Relaxed structures: Ni(001) on ZrO2-ended BaZrO3(001) (cubic perovskite structure)

The metal film is strained to fit the substrate, and the learned potential PET-MAD placed it. DFT then relaxed the substrate's upper half and the film's two nearest planes, with the rest of the film rigid.

The strained film alone (72 Ni atoms), relaxed in r2SCAN+rVV10:
72
Lattice="8.3866 0 0 0 12.5798 0 0 0 24.7912" pbc="T T F"
Ni 3.775 0.35 13.795
Ni 2.372 2.44 13.798
Ni 0.985 4.546 13.808
Ni 7.972 6.645 13.803
Ni 6.565 8.737 13.8
Ni 5.183 10.832 13.795
Ni 1.326 0.126 14.101
Ni 6.223 0.568 14.107
Ni 8.32 2.215 14.105
Ni 4.827 2.665 14.106
Ni 6.926 4.323 14.107
Ni 3.432 4.763 14.101
Ni 5.528 6.415 14.101
Ni 2.035 6.864 14.1
Ni 4.131 8.512 14.1
Ni 0.629 8.957 14.103
Ni 2.735 10.608 14.094
Ni 7.62 11.052 14.097
Ni 7.972 0.351 15.749
Ni 3.781 6.639 15.749
Ni 2.383 8.735 15.749
Ni 0.986 10.831 15.743
Ni 6.575 2.449 15.764
Ni 5.177 4.544 15.752
Ni 4.702 1.062 15.858
Ni 1.461 1.73 15.87
Ni 3.307 3.155 15.864
Ni 0.065 3.827 15.865
Ni 1.909 5.256 15.865
Ni 7.053 5.922 15.867
Ni 0.511 7.352 15.867
Ni 5.655 8.021 15.864
Ni 7.498 9.45 15.869
Ni 4.258 10.113 15.863
Ni 6.096 11.549 15.866
Ni 2.863 12.21 15.871
Ni 6.344 0.697 17.606
Ni 3.083 1.396 17.606
Ni 8.208 2.095 17.606
Ni 4.946 2.794 17.606
Ni 1.685 3.493 17.606
Ni 6.81 4.192 17.606
Ni 3.549 4.89 17.606
Ni 0.287 5.589 17.606
Ni 5.412 6.288 17.606
Ni 2.151 6.987 17.606
Ni 7.276 7.686 17.606
Ni 4.015 8.385 17.606
Ni 0.753 9.084 17.606
Ni 5.878 9.783 17.606
Ni 2.617 10.481 17.606
Ni 7.742 11.18 17.606
Ni 4.481 11.879 17.606
Ni 1.219 12.578 17.606
Ni 7.975 0.348 19.339
Ni 4.714 1.047 19.339
Ni 1.452 1.746 19.339
Ni 6.577 2.444 19.339
Ni 3.316 3.143 19.339
Ni 0.054 3.842 19.339
Ni 5.18 4.541 19.339
Ni 1.918 5.24 19.339
Ni 7.043 5.939 19.339
Ni 3.782 6.638 19.339
Ni 0.52 7.337 19.339
Ni 5.645 8.035 19.339
Ni 2.384 8.734 19.339
Ni 7.509 9.433 19.339
Ni 4.248 10.132 19.339
Ni 0.986 10.831 19.339
Ni 6.111 11.53 19.339
Ni 2.85 12.229 19.339

The substrate's slab alone (12 Ba, 36 O and 12 Zr atoms), relaxed in r2SCAN+rVV10:
60
Lattice="8.3866 0 0 0 12.5798 0 0 0 24.7912" pbc="T T F"
O 2.098 2.1 5.5
O 6.292 2.1 5.5
O 2.098 6.293 5.5
O 6.292 6.293 5.5
O 2.098 10.487 5.5
O 6.292 10.487 5.5
Ba 4.192 4.19 5.616
Ba 8.385 4.19 5.616
Ba 4.192 8.383 5.616
Ba 8.385 8.383 5.616
Ba 4.192 12.576 5.616
Ba 8.385 12.576 5.616
O 2.097 0 7.541
O 6.29 0 7.541
O 0 2.097 7.541
Zr 2.097 2.097 7.541
O 4.193 2.097 7.541
Zr 6.29 2.097 7.541
O 2.097 4.193 7.541
O 6.29 4.193 7.541
O 0 6.29 7.541
Zr 2.097 6.29 7.541
O 4.193 6.29 7.541
Zr 6.29 6.29 7.541
O 2.097 8.387 7.541
O 6.29 8.387 7.541
O 0 10.483 7.541
Zr 2.097 10.483 7.541
O 4.193 10.483 7.541
Zr 6.29 10.483 7.541
O 2.096 2.096 9.697
O 6.289 2.096 9.697
O 2.096 6.289 9.697
O 6.289 6.289 9.697
O 2.096 10.482 9.697
O 6.289 10.482 9.697
Ba 0 -0.001 9.779
Ba 4.193 -0.001 9.779
Ba 0 4.193 9.779
Ba 4.193 4.193 9.779
Ba 0 8.386 9.779
Ba 4.193 8.386 9.779
Zr 2.096 2.095 11.671
O 4.192 2.095 11.703
Zr 6.289 2.095 11.671
O 8.385 2.095 11.703
O 2.095 4.192 11.702
O 6.288 4.192 11.702
Zr 2.096 6.288 11.671
O 4.192 6.288 11.703
Zr 6.289 6.288 11.671
O 8.385 6.288 11.703
O 2.095 8.385 11.702
O 6.288 8.385 11.702
Zr 2.096 10.482 11.671
O 4.192 10.482 11.703
Zr 6.289 10.482 11.671
O 8.385 10.482 11.703
O 2.095 12.578 11.702
O 6.288 12.578 11.702

The strained film alone (72 Ni atoms), relaxed in r2SCAN+rVV10:
72
Lattice="8.3866 0 0 0 12.5798 0 0 0 24.7912" pbc="T T F"
Ni 1.199 0.105 13.893
Ni 6.324 0.804 13.893
Ni 3.062 1.503 13.893
Ni 8.187 2.202 13.893
Ni 4.926 2.901 13.893
Ni 1.665 3.6 13.893
Ni 6.79 4.298 13.893
Ni 3.528 4.997 13.893
Ni 0.267 5.696 13.893
Ni 5.392 6.395 13.893
Ni 2.13 7.094 13.893
Ni 7.256 7.793 13.893
Ni 3.994 8.492 13.893
Ni 0.733 9.191 13.893
Ni 5.858 9.889 13.893
Ni 2.596 10.588 13.893
Ni 7.721 11.287 13.893
Ni 4.46 11.986 13.893
Ni 7.955 0.455 15.594
Ni 4.693 1.154 15.594
Ni 1.432 1.852 15.594
Ni 6.557 2.551 15.594
Ni 3.295 3.25 15.594
Ni 0.034 3.949 15.594
Ni 5.159 4.648 15.594
Ni 1.898 5.347 15.594
Ni 7.023 6.046 15.594
Ni 3.761 6.745 15.594
Ni 0.5 7.444 15.594
Ni 5.625 8.142 15.594
Ni 2.364 8.841 15.594
Ni 7.489 9.54 15.594
Ni 4.227 10.239 15.594
Ni 0.966 10.938 15.594
Ni 6.091 11.637 15.594
Ni 2.829 12.336 15.594
Ni 1.198 0.104 17.382
Ni 6.323 0.803 17.382
Ni 3.062 1.502 17.382
Ni 8.187 2.201 17.382
Ni 4.925 2.9 17.382
Ni 1.664 3.599 17.382
Ni 6.789 4.298 17.382
Ni 3.528 4.997 17.382
Ni 0.266 5.695 17.382
Ni 5.391 6.394 17.382
Ni 2.13 7.093 17.382
Ni 7.255 7.792 17.382
Ni 3.993 8.491 17.382
Ni 0.732 9.19 17.382
Ni 5.857 9.889 17.382
Ni 2.596 10.588 17.382
Ni 7.721 11.287 17.382
Ni 4.459 11.985 17.382
Ni 7.954 0.454 19.115
Ni 4.692 1.153 19.115
Ni 1.431 1.852 19.115
Ni 6.556 2.55 19.115
Ni 3.295 3.249 19.115
Ni 0.033 3.948 19.115
Ni 5.158 4.647 19.115
Ni 1.897 5.346 19.115
Ni 7.022 6.045 19.115
Ni 3.761 6.744 19.115
Ni 0.499 7.443 19.115
Ni 5.624 8.142 19.115
Ni 2.363 8.84 19.115
Ni 7.488 9.539 19.115
Ni 4.226 10.238 19.115
Ni 0.965 10.937 19.115
Ni 6.09 11.636 19.115
Ni 2.829 12.335 19.115
